Relaxed crystal structures

Na4Li2PbO5 (I4mm), relaxed in r2SCAN+rVV10:
{"group": "I4mm", "cell": {"a": 7.349, "c": 5.237}, "sites": [["Na", "8c", 0.2017, 0.2017, 0], ["Li", "4b", 0, 0.5, 0.108], ["Pb", "2a", 0, 0, 0.4372], ["O", "2a", 0, 0, 0.8348], ["O", "8d", 0.2916, 0, 0.3435]]}

Na2LiI5 (C2/m), relaxed in r2SCAN+rVV10:
{"group": "C2/m", "cell": {"a": 6.276, "b": 6.273, "c": 14.307, "beta": 96.21}, "sites": [["Li", "2a", 0, 0, 0], ["I", "2b", 0, 0.5, 0], ["I", "4i", 0.0397, 0, 0.2104], ["Na", "4i", 0.55, 0, 0.2225], ["I", "4i", 0.3554, 0, 0.42]]}

Na2LiI3Br2 (C2/m), relaxed in r2SCAN+rVV10:
{"group": "C2/m", "cell": {"a": 5.961, "b": 5.91, "c": 14.185, "beta": 98.05}, "sites": [["Li", "2a", 0, 0, 0], ["I", "2b", 0, 0.5, 0], ["Br", "4i", 0.0608, 0, 0.2051], ["Na", "4i", 0.5778, 0, 0.2226], ["I", "4i", 0.3548, 0, 0.416]]}

NaLiI3 (C2/m), relaxed in r2SCAN+rVV10:
{"group": "C2/m", "cell": {"a": 6.232, "b": 6.221, "c": 17.247, "beta": 95.12}, "sites": [["Li", "4i", 0.7571, 0, 0.0834], ["I", "4i", 0.2714, 0, 0.0843], ["I", "4i", 0.8253, 0, 0.2588], ["Na", "4i", 0.3214, 0, 0.27], ["I", "4i", 0.6078, 0, 0.4334]]}

Na2LiI5 (P-3m1), relaxed in r2SCAN+rVV10:
{"group": "P-3m1", "cell": {"a": 4.496, "c": 16.275}, "sites": [["Li", "1a", 0, 0, 0], ["I", "2d", "1/3", "2/3", 0.1013], ["Na", "2d", "2/3", "1/3", 0.2172], ["I", "2c", 0, 0, 0.3212], ["I", "1b", 0, 0, 0.5]]}

Na2LiI5 (C2/m), relaxed in r2SCAN+rVV10:
{"group": "C2/m", "cell": {"a": 7.828, "b": 4.43, "c": 16.032, "beta": 98.37}, "sites": [["Li", "2a", 0, 0, 0], ["I", "4i", 0.6961, 0, 0.1042], ["Na", "4i", 0.4048, 0, 0.2231], ["I", "4i", 0.1027, 0, 0.3328], ["I", "2c", 0, 0, 0.5]]}

Na2LiAuTe2 (Ibam), relaxed in r2SCAN+rVV10:
{"group": "Ibam", "cell": {"a": 7.171, "b": 12.386, "c": 7.636}, "sites": [["Au", "4c", 0, 0, 0], ["Li", "4b", 0.5, 0, 0.25], ["Na", "8g", 0, 0.2104, 0.25], ["Te", "8j", 0.2963, 0.1221, 0]]}

Na2LiAgTe2 (Ibam), relaxed in r2SCAN+rVV10:
{"group": "Ibam", "cell": {"a": 7.129, "b": 13.326, "c": 7.27}, "sites": [["Ag", "4c", 0, 0, 0], ["Li", "4b", 0.5, 0, 0.25], ["Na", "8g", 0, 0.2242, 0.25], ["Te", "8j", 0.2914, 0.1221, 0]]}

Na2LiAgTe2 (Ibam), relaxed in r2SCAN+rVV10:
{"group": "Ibam", "cell": {"a": 6.872, "b": 13.778, "c": 6.856}, "sites": [["Ag", "4a", 0, 0, 0.25], ["Li", "4b", 0.5, 0, 0.25], ["Na", "8g", 0, 0.2438, 0.25], ["Te", "8j", 0.2591, 0.1126, 0]]}

Na2LiAuTe2 (Ibam), relaxed in r2SCAN:
{"group": "Ibam", "cell": {"a": 7.209, "b": 12.5, "c": 7.706}, "sites": [["Au", "4c", 0, 0, 0], ["Li", "4b", 0.5, 0, 0.25], ["Na", "8g", 0, 0.2105, 0.25], ["Te", "8j", 0.295, 0.1215, 0]]}

Na2LiAuTe2 (P-6m2), relaxed in r2SCAN+rVV10:
{"group": "P-6m2", "cell": {"a": 4.653, "c": 8.089}, "sites": [["Au", "1c", "1/3", "2/3", 0], ["Te", "1e", "2/3", "1/3", 0], ["Li", "1f", "2/3", "1/3", 0.5], ["Te", "1d", "1/3", "2/3", 0.5], ["Na", "2g", 0, 0, 0.2519]]}

Na2LiAuTe2 (C2/c), relaxed in r2SCAN+rVV10:
{"group": "C2/c", "cell": {"a": 14.132, "b": 7.94, "c": 7.409, "beta": 125.74}, "sites": [["Au", "4c", 0.25, 0.25, 0], ["Te", "8f", 0.3989, 0.2697, 0.4279], ["Li", "4e", 0, 0.95, 0.25], ["Na", "8f", 0.6486, 0.1016, 0.7472]]}

Na2LiAuTe2 (Pmc21), relaxed in r2SCAN+rVV10:
{"group": "Pmc2_1", "cell": {"a": 4.521, "b": 8.551, "c": 7.714}, "sites": [["Na", "2a", 0, 0.4111, 0.015], ["Au", "2a", 0, 0.7505, 0.0753], ["Te", "2a", 0, 0.1252, 0.2544], ["Na", "2b", 0.5, 0.0541, 0.9706], ["Li", "2b", 0.5, 0.6887, 0.8612], ["Te", "2b", 0.5, 0.3687, 0.7349]]}

Na2LiICl4 (C2/m), relaxed in r2SCAN+rVV10:
{"group": "C2/m", "cell": {"a": 6.874, "b": 3.962, "c": 13.86, "beta": 97.56}, "sites": [["Li", "2a", 0, 0, 0], ["Cl", "4i", 0.6927, 0, 0.1008], ["Na", "4i", 0.3931, 0, 0.2181], ["Cl", "4i", 0.0873, 0, 0.3256], ["I", "2c", 0, 0, 0.5]]}
